Relaxed structures: K5NBr2

Hydrostatic pressure was applied to K5NBr2. The atoms and the lattice relaxed at each pressure.

K5NBr2 (P4/mmm), at 0.5 GPa, relaxed in PBE (VASP):
{"group": "P4/mmm", "cell": {"a": 4.788, "c": 11.637}, "sites": [["Br", "2g", 0, 0, 0.3398], ["K", "1d", 0.5, 0.5, 0.5], ["K", "4i", 0, 0.5, 0.1375], ["N", "1c", 0.5, 0.5, 0]]}

K5NBr2 (P4/mmm), at 1 GPa, relaxed in PBE (VASP):
{"group": "P4/mmm", "cell": {"a": 4.73, "c": 11.526}, "sites": [["Br", "2g", 0, 0, 0.3416], ["K", "1d", 0.5, 0.5, 0.5], ["K", "4i", 0, 0.5, 0.1381], ["N", "1c", 0.5, 0.5, 0]]}

K5NBr2 (P4/mmm), at 2 GPa, relaxed in PBE (VASP):
{"group": "P4/mmm", "cell": {"a": 4.634, "c": 11.358}, "sites": [["Br", "2g", 0, 0, 0.3442], ["K", "1d", 0.5, 0.5, 0.5], ["K", "4i", 0, 0.5, 0.1391], ["N", "1c", 0.5, 0.5, 0]]}
